Relaxed structures: P63/mmc LiO(0001) on R-3 CaSnO3(0001)

6 cells of LiO(0001) on 2 of CaSnO3(0001), with [01-10] along [1-210]; the film is strained by +2.5% and +2.5% in the plane and −0.1% along its normal. The learned potential PET-MAD placed the film on the substrate, for up to three pairs of terminations. DFT then relaxed up to 6 Å on each side of the interface, with the rest of the substrate held and the rest of the film rigid, and the same atoms of each slab alone.

The interface (16 Ca, 60 Li, 108 O and 16 Sn atoms), relaxed in r2SCAN+rVV10:
200
Lattice="5.5036 0 0 0 9.5325 0 0 0 51.2" pbc="T T F"
Ca 0.001 -0.001 6.649
Ca 2.753 4.766 6.649
O 3.435 0.041 7.316
O 1.07 1.768 7.318
O 3.75 2.955 7.319
O 0.683 4.807 7.316
O 3.822 6.534 7.318
O 0.999 7.722 7.319
Sn 0.001 3.176 8.34
Sn 2.753 7.942 8.34
Sn 2.752 1.588 8.555
Sn 0.001 6.354 8.555
O 4.527 1.83 9.624
O 1.655 3.001 9.626
O 4.83 4.697 9.627
O 1.775 6.596 9.624
O 4.407 7.768 9.626
O 2.079 9.463 9.627
Ca 2.753 4.765 10.575
Ca 0.001 9.531 10.575
Ca 0 3.178 11.453
Ca 2.752 7.944 11.453
O 3.876 0.171 12.39
O 0.962 1.324 12.39
O 3.418 3.271 12.39
O 1.124 4.937 12.39
O 3.713 6.091 12.39
O 0.666 8.037 12.39
Sn 2.752 1.589 13.364
Sn 0 6.355 13.364
Sn 0 0 13.744
Sn 2.752 4.766 13.744
O 1.79 0.264 14.717
O 4.379 1.418 14.717
O 2.086 3.084 14.717
O 4.542 5.031 14.717
O 1.628 6.184 14.717
O 4.838 7.85 14.717
Ca 0 3.178 15.655
Ca 2.752 7.944 15.655
Ca 2.752 1.589 16.538
Ca 0 6.355 16.538
O 0.666 1.683 17.475
O 3.876 3.348 17.475
O 0.962 4.502 17.475
O 3.418 6.449 17.475
O 1.124 8.114 17.475
O 3.713 9.268 17.475
Sn 0 0 18.448
Sn 2.752 4.766 18.448
Sn 0 3.178 18.829
Sn 2.752 7.944 18.829
O 4.838 1.495 19.802
O 1.79 3.442 19.802
O 4.379 4.596 19.802
O 2.086 6.261 19.802
O 4.542 8.208 19.802
O 1.628 9.362 19.802
Ca 0.001 6.357 20.683
Ca 2.752 1.587 20.751
Ca 0.002 0.005 21.627
Ca 2.752 4.762 21.62
O 0.641 4.842 22.502
O 3.851 6.552 22.533
O 0.992 7.68 22.524
O 3.437 0.086 22.588
O 1.127 1.756 22.559
O 3.718 2.924 22.565
Sn 0.004 3.178 23.551
Sn 2.751 7.947 23.583
Sn 0.002 6.356 23.788
Sn 2.752 1.592 23.922
O 4.54 1.882 24.889
O 1.632 3.025 24.863
O 4.878 4.741 24.898
O 1.728 6.602 24.901
O 4.414 7.708 24.919
O 2.085 9.433 24.892
Ca 5.49 0.034 25.826
Ca 2.774 4.742 25.81
Li 5.49 3.163 26.324
Li 2.771 7.979 26.349
Li 0.032 6.365 26.491
O 0.925 4.789 27.407
O 3.728 6.383 27.419
O 0.963 7.92 27.405
O 0.777 1.609 27.457
O 3.697 3.275 27.461
O 3.682 9.445 27.458
Li 1.87 0.102 28.112
Li 4.431 1.603 28.09
Li 1.861 3.095 28.108
Li 4.621 4.77 28.247
Li 1.887 6.367 28.24
Li 4.614 7.953 28.252
O 0.961 4.771 28.929
O 3.7 6.352 28.945
O 0.945 7.971 28.928
O 0.878 1.595 28.972
O 3.676 3.216 28.981
O 3.687 9.516 28.978
Li 0.006 0.062 30.039
Li 0.008 3.137 30.046
Li 2.756 1.601 30.099
Li 2.759 4.73 30.064
Li 0.017 6.364 30.109
Li 2.755 8.001 30.074
O 1.843 0.017 31.194
O 4.587 1.6 31.197
O 1.842 3.183 31.195
O 4.595 4.779 31.194
O 1.838 6.367 31.192
O 4.593 7.953 31.194
Li 3.676 0.011 31.953
Li 0.924 1.6 31.953
Li 3.676 3.189 31.953
Li 0.924 4.778 31.953
Li 3.676 6.366 31.953
Li 0.924 7.955 31.953
O 1.841 0.01 32.723
O 4.593 1.599 32.723
O 1.841 3.188 32.723
O 4.593 4.777 32.723
O 1.841 6.365 32.723
O 4.593 7.954 32.723
Li 0.007 0.011 33.84
Li 2.759 1.6 33.84
Li 0.007 3.189 33.84
Li 2.759 4.778 33.84
Li 0.007 6.367 33.84
Li 2.759 7.955 33.84
O 3.675 0.011 34.957
O 0.923 1.6 34.957
O 3.675 3.189 34.957
O 0.923 4.777 34.957
O 3.675 6.366 34.957
O 0.923 7.955 34.957
Li 1.841 0.011 35.728
Li 4.593 1.6 35.728
Li 1.841 3.189 35.728
Li 4.593 4.778 35.728
Li 1.841 6.366 35.728
Li 4.593 7.955 35.728
O 3.675 0.013 36.499
O 0.923 1.601 36.499
O 3.675 3.19 36.499
O 0.923 4.779 36.499
O 3.675 6.368 36.499
O 0.923 7.956 36.499
Li 0.006 0.011 37.616
Li 2.758 1.6 37.616
Li 0.006 3.189 37.616
Li 2.758 4.778 37.616
Li 0.006 6.367 37.616
Li 2.758 7.955 37.616
O 1.841 0.012 38.733
O 4.593 1.601 38.733
O 1.841 3.189 38.733
O 4.593 4.778 38.733
O 1.841 6.367 38.733
O 4.593 7.956 38.733
Li 3.676 0.011 39.504
Li 0.924 1.6 39.504
Li 3.676 3.189 39.504
Li 0.924 4.778 39.504
Li 3.676 6.366 39.504
Li 0.924 7.955 39.504
O 1.841 0.01 40.274
O 4.593 1.599 40.274
O 1.841 3.188 40.274
O 4.593 4.777 40.274
O 1.841 6.365 40.274
O 4.593 7.954 40.274
Li 5.494 0.012 41.364
Li 2.774 1.6 41.394
Li 5.494 3.189 41.364
Li 2.774 4.777 41.394
Li 5.494 6.367 41.364
Li 2.774 7.955 41.394
O 0.943 1.6 42.4
O 0.943 4.777 42.4
O 0.943 7.955 42.4
O 3.633 0.01 42.558
O 3.633 3.187 42.558
O 3.633 6.365 42.558
Li 1.727 0.011 43.17
Li 1.727 3.189 43.17
Li 1.727 6.366 43.17
Li 4.73 1.599 43.417
Li 4.73 4.776 43.417
Li 4.73 7.954 43.417
O 1.024 1.6 43.925
O 1.024 4.777 43.925
O 1.024 7.955 43.925
O 3.622 0.01 44.086
O 3.622 3.187 44.086
O 3.622 6.365 44.086
Li 2.734 1.599 44.614
Li 2.734 4.776 44.614
Li 2.734 7.954 44.614

The strained slab of P63/mmc LiO(0001) alone (60 Li and 60 O atoms), relaxed in r2SCAN+rVV10:
120
Lattice="5.5036 0 0 0 9.5325 0 0 0 32" pbc="T T F"
Li 5.474 3.186 7.082
Li 0.051 6.35 7.095
Li 2.813 7.973 7.098
O 0.861 4.765 7.648
O 1.033 7.832 7.63
O 3.787 6.469 7.658
O 0.819 1.699 7.757
O 3.75 3.214 7.768
O 3.572 9.478 7.792
Li 1.718 0.157 8.307
Li 4.474 1.491 8.332
Li 1.972 3.166 8.331
Li 4.475 4.789 8.542
Li 1.987 6.195 8.481
Li 4.743 8.137 8.507
O 0.891 4.763 9.174
O 3.77 6.462 9.186
O 1.036 7.901 9.152
O 0.91 1.646 9.273
O 3.709 3.193 9.291
O 3.677 9.531 9.308
Li 2.758 1.594 10.329
Li 0.01 3.134 10.298
Li 2.78 8.025 10.307
Li 0.011 0.131 10.401
Li 2.753 4.681 10.448
Li 0.039 6.387 10.355
O 1.835 0.021 11.474
O 4.594 1.607 11.479
O 1.845 3.193 11.476
O 4.588 4.787 11.471
O 1.847 6.358 11.467
O 4.606 7.966 11.471
Li 3.679 0.017 12.232
Li 0.928 1.606 12.232
Li 3.679 3.195 12.232
Li 0.928 4.784 12.232
Li 3.679 6.372 12.232
Li 0.928 7.961 12.232
O 1.845 0.016 13.002
O 4.597 1.605 13.002
O 1.845 3.194 13.002
O 4.597 4.782 13.002
O 1.845 6.371 13.002
O 4.597 7.96 13.002
Li 0.011 0.017 14.12
Li 2.762 1.606 14.12
Li 0.011 3.195 14.12
Li 2.762 4.784 14.12
Li 0.011 6.372 14.12
Li 2.762 7.961 14.12
O 3.679 0.017 15.236
O 0.927 1.606 15.236
O 3.679 3.195 15.236
O 0.927 4.783 15.236
O 3.679 6.372 15.236
O 0.927 7.961 15.236
Li 1.845 0.017 16.007
Li 4.597 1.606 16.007
Li 1.845 3.195 16.007
Li 4.597 4.784 16.007
Li 1.845 6.372 16.007
Li 4.597 7.961 16.007
O 3.679 0.018 16.779
O 0.927 1.607 16.779
O 3.679 3.196 16.779
O 0.927 4.785 16.779
O 3.679 6.374 16.779
O 0.927 7.962 16.779
Li 0.01 0.017 17.895
Li 2.762 1.606 17.895
Li 0.01 3.195 17.895
Li 2.762 4.784 17.895
Li 0.01 6.372 17.895
Li 2.762 7.961 17.895
O 1.845 0.018 19.012
O 4.597 1.606 19.012
O 1.845 3.195 19.012
O 4.597 4.784 19.012
O 1.845 6.373 19.012
O 4.597 7.961 19.012
Li 3.679 0.017 19.783
Li 0.928 1.606 19.783
Li 3.679 3.195 19.783
Li 0.928 4.784 19.783
Li 3.679 6.372 19.783
Li 0.928 7.961 19.783
O 1.845 0.016 20.553
O 4.597 1.605 20.553
O 1.845 3.194 20.553
O 4.597 4.782 20.553
O 1.845 6.371 20.553
O 4.597 7.96 20.553
Li 5.497 0.018 21.643
Li 5.497 3.195 21.643
Li 5.497 6.373 21.643
Li 2.778 1.606 21.673
Li 2.778 4.783 21.673
Li 2.778 7.961 21.673
O 0.947 1.606 22.679
O 0.947 4.783 22.679
O 0.947 7.961 22.679
O 3.636 0.016 22.837
O 3.636 3.193 22.837
O 3.636 6.371 22.837
Li 1.731 0.017 23.449
Li 1.731 3.195 23.449
Li 1.731 6.372 23.449
Li 4.734 1.605 23.697
Li 4.734 4.782 23.697
Li 4.734 7.96 23.697
O 1.028 1.606 24.205
O 1.028 4.783 24.205
O 1.028 7.961 24.205
O 3.626 0.016 24.365
O 3.626 3.193 24.365
O 3.626 6.371 24.365
Li 2.738 1.605 24.893
Li 2.738 4.782 24.893
Li 2.738 7.96 24.893
